Relaxed structures from a DFT study of the 180° domain wall on (11-20) in wurtzite Al0.333Sc0.333Ga0.333N

They can include metastable forms and reference structures, such as a clean host or a free molecule. Learned potentials proposed many of the starting structures, and made any amorphous part.

The alloy with the wall at one place (Al40Ga40N120Sc40), relaxed in r2SCAN+rVV10:
240
Lattice="10.2203 0 0 0 11.3532 0 -0.0532 2.8887 24.6665" pbc="T T T"
N 0.406 10.553 0.67
N 2.778 3.118 0.827
N 7.822 3.117 0.822
N 0.382 5.147 0.838
Al 9.972 8.812 0.818
N 8.019 8.888 0.773
Al 2.313 10.653 0.803
Ga 7.402 10.714 0.848
Sc 4.956 3.125 0.89
Sc 10.02 3.176 0.884
Ga 2.342 5.014 0.861
Al 7.402 4.975 0.851
N 2.802 8.808 0.89
Sc 4.923 8.798 0.945
N 5.506 5.068 0.953
N 5.44 10.748 1.061
N 2.887 0.374 2.294
Al 2.324 2.195 2.424
N 8.076 5.755 2.427
Al 2.232 7.833 2.428
N 0.26 7.904 2.446
Sc 10.037 11.586 2.388
Al 4.809 0.344 2.513
N 7.954 0.298 2.477
N 0.454 2.172 2.528
Ga 7.35 2.162 2.512
Ga 4.832 5.9 2.526
N 2.86 5.988 2.471
Ga 10.009 5.98 2.462
N 5.563 7.673 2.546
Sc 7.594 7.783 2.485
N 5.395 2.102 2.614
N 2.849 3.145 4.046
N 5.454 4.827 4.036
N 2.905 8.697 3.964
Al 4.802 3.059 4.106
N 8.002 3.089 4.123
Ga 7.397 4.942 4.064
Al 2.318 5.051 4.061
N 0.416 5.221 4.138
Sc 4.988 8.792 4.149
N 0.381 10.586 4.099
Sc 2.441 10.695 4.068
N 5.293 10.839 4.134
Ga 7.314 10.762 4.12
Sc 10.083 3.197 4.192
Ga 9.914 8.795 4.151
N 7.913 8.879 4.236
N 5.406 2.112 5.617
N 2.956 5.92 5.597
Ga 7.359 2.161 5.711
Sc 5.028 5.977 5.721
N 7.931 6.028 5.716
Al 9.886 6.005 5.711
Sc 2.277 7.852 5.729
N 7.897 11.647 5.749
Ga 2.313 2.179 5.757
N 0.173 7.85 5.813
Al 7.454 7.95 5.828
Sc 9.989 11.61 5.783
Al 4.839 11.671 5.773
N 0.36 2.216 5.934
N 5.563 7.956 5.925
N 2.925 11.667 5.863
N 0.228 4.959 7.199
N 2.935 3.072 7.343
Sc 2.337 5.009 7.316
N 5.462 10.733 7.325
Al 7.369 10.741 7.332
Sc 4.988 3.08 7.373
N 7.923 3.127 7.375
Al 9.868 3.162 7.396
Ga 7.407 5.036 7.405
Al 9.932 8.843 7.404
N 8.036 8.937 7.35
N 5.425 5.09 7.508
N 2.891 8.819 7.498
Ga 4.837 8.873 7.459
N 0.353 10.627 7.498
Ga 2.296 10.679 7.459
N 7.985 11.733 8.842
N 0.36 7.927 8.914
N 5.551 2.036 9.039
Sc 2.249 2.189 9.046
Al 7.44 2.182 8.998
Sc 10.062 5.926 8.997
Al 2.269 7.908 9.047
Ga 4.862 11.582 8.985
Ga 9.917 11.731 8.974
N 0.149 2.325 9.052
N 8.005 5.863 9.053
Ga 4.763 6.035 9.068
N 2.746 6.06 9.117
N 5.319 7.896 9.086
Sc 7.411 7.853 9.051
N 2.904 11.563 9.071
N 5.451 10.604 10.534
Sc 4.946 3.161 10.65
N 7.93 3.161 10.648
Al 7.407 5.034 10.637
N 5.54 5.129 10.588
Sc 7.512 10.714 10.62
N 0.237 10.892 10.638
Al 9.869 3.159 10.717
N 2.862 3.298 10.688
Al 2.256 5.096 10.706
N 2.686 8.78 10.715
Ga 4.738 8.826 10.681
Sc 10.13 8.824 10.73
Ga 2.231 10.701 10.663
N 0.341 4.941 10.769
N 8.069 8.733 10.793
N 2.857 6.09 12.194
N 5.44 2.147 12.345
Ga 7.38 2.217 12.325
N 0.141 2.255 12.348
N 7.897 6.019 12.258
Ga 9.899 5.959 12.31
Sc 4.93 6.083 12.301
Al 7.386 7.906 12.332
N 5.49 8.063 12.321
N 2.844 11.55 12.278
Sc 4.913 11.532 12.313
Ga 9.888 11.715 12.307
Sc 2.269 2.189 12.367
Al 2.257 7.857 12.367
N 7.923 11.707 12.421
N 0.374 7.777 12.499
N 0.26 10.594 13.763
Al 9.807 3.181 13.921
N 0.151 4.935 13.869
Sc 2.264 5.027 13.887
Ga 7.442 5.087 13.926
N 2.911 8.817 13.889
Al 4.838 8.801 13.925
N 8.001 8.782 13.899
Al 9.92 8.824 13.908
Ga 2.24 10.644 13.876
N 7.852 3.178 13.973
N 5.482 10.538 14.032
Ga 7.444 10.635 13.977
N 2.924 3.106 14.051
Sc 5.023 3.186 14.055
N 5.463 5.166 14.051
N 4.937 7.748 15.494
N 2.334 11.738 15.507
N 9.977 2.367 15.626
Sc 0.077 6.035 15.633
N 2.194 6.084 15.618
Ga 2.922 7.828 15.612
N 10.023 8.09 15.628
Sc 0.173 11.684 15.556
Al 2.955 2.162 15.662
Ga 8.028 2.223 15.728
Al 5.621 6.028 15.672
N 7.612 6.041 15.695
Ga 8.063 7.974 15.704
N 7.733 11.607 15.728
Sc 5.533 11.658 15.729
N 4.888 2.226 15.851
N 2.235 3.091 17.128
Al 0.369 3.147 17.23
Sc 2.892 5.069 17.236
N 5.026 5.053 17.18
Sc 5.437 8.76 17.217
Al 5.52 3.214 17.288
N 2.391 8.651 17.318
Ga 0.424 8.774 17.293
Sc 2.751 10.692 17.275
N 4.81 10.674 17.331
N 7.442 3.137 17.362
N 10.021 4.928 17.373
Ga 8.069 5.013 17.355
N 7.544 8.885 17.367
Al 8.182 10.693 17.37
N 10.113 10.676 17.39
N 4.851 2.343 18.796
N 9.962 7.776 18.819
Sc 2.792 2.255 18.934
N 10.086 2.254 18.892
Ga 0.398 5.947 18.909
Ga 5.493 5.971 18.855
N 7.46 6.038 18.924
N 4.817 7.764 18.884
Al 8.089 7.862 18.91
Sc 5.449 11.735 18.937
N 7.578 11.722 18.865
Al 8.148 13.562 18.92
N 2.329 6.05 19.026
Al 2.942 7.832 18.957
Ga 0.407 11.705 18.969
N 2.369 11.602 19.102
N 7.598 3.108 20.524
Sc 5.5 3.191 20.506
Ga 8.095 5.041 20.51
N 10.012 4.986 20.459
N 4.851 5.119 20.457
Sc 0.323 8.838 20.535
Sc 5.468 8.826 20.529
N 2.457 8.86 20.524
Ga 8.049 10.754 20.53
N 9.975 10.803 20.518
Al 0.334 3.197 20.553
Ga 2.902 5.106 20.621
N 7.629 8.78 20.563
Al 2.977 10.714 20.64
N 2.237 3.259 20.676
N 4.874 10.793 20.675
N 4.85 13.457 22.103
Sc 0.245 5.978 22.229
Sc 5.54 6.002 22.175
N 7.686 6.053 22.194
Ga 2.909 7.891 22.2
N 4.847 7.882 22.194
N 2.365 11.666 22.18
Al 5.513 11.718 22.173
N 7.469 11.743 22.17
Ga 2.914 13.561 22.173
Al 8.074 13.611 22.183
N 9.97 13.73 22.173
N 2.352 6.014 22.281
Al 8.124 7.941 22.257
Sc 0.305 11.73 22.251
N 10.005 8.008 22.365
N 7.421 3.142 23.737
N 4.928 10.918 23.734
Al 0.432 3.135 23.763
Sc 5.286 3.103 23.84
N 2.405 3.184 23.824
N 4.78 5.037 23.776
Ga 8.039 4.963 23.822
Al 2.887 5.052 23.824
N 7.488 8.814 23.824
N 2.398 8.908 23.808
Sc 5.367 8.935 23.835
Ga 8.027 10.703 23.785
Ga 2.931 10.793 23.805
N 10.025 4.866 23.901
Al 0.426 8.929 23.867
N 10.009 10.659 23.938
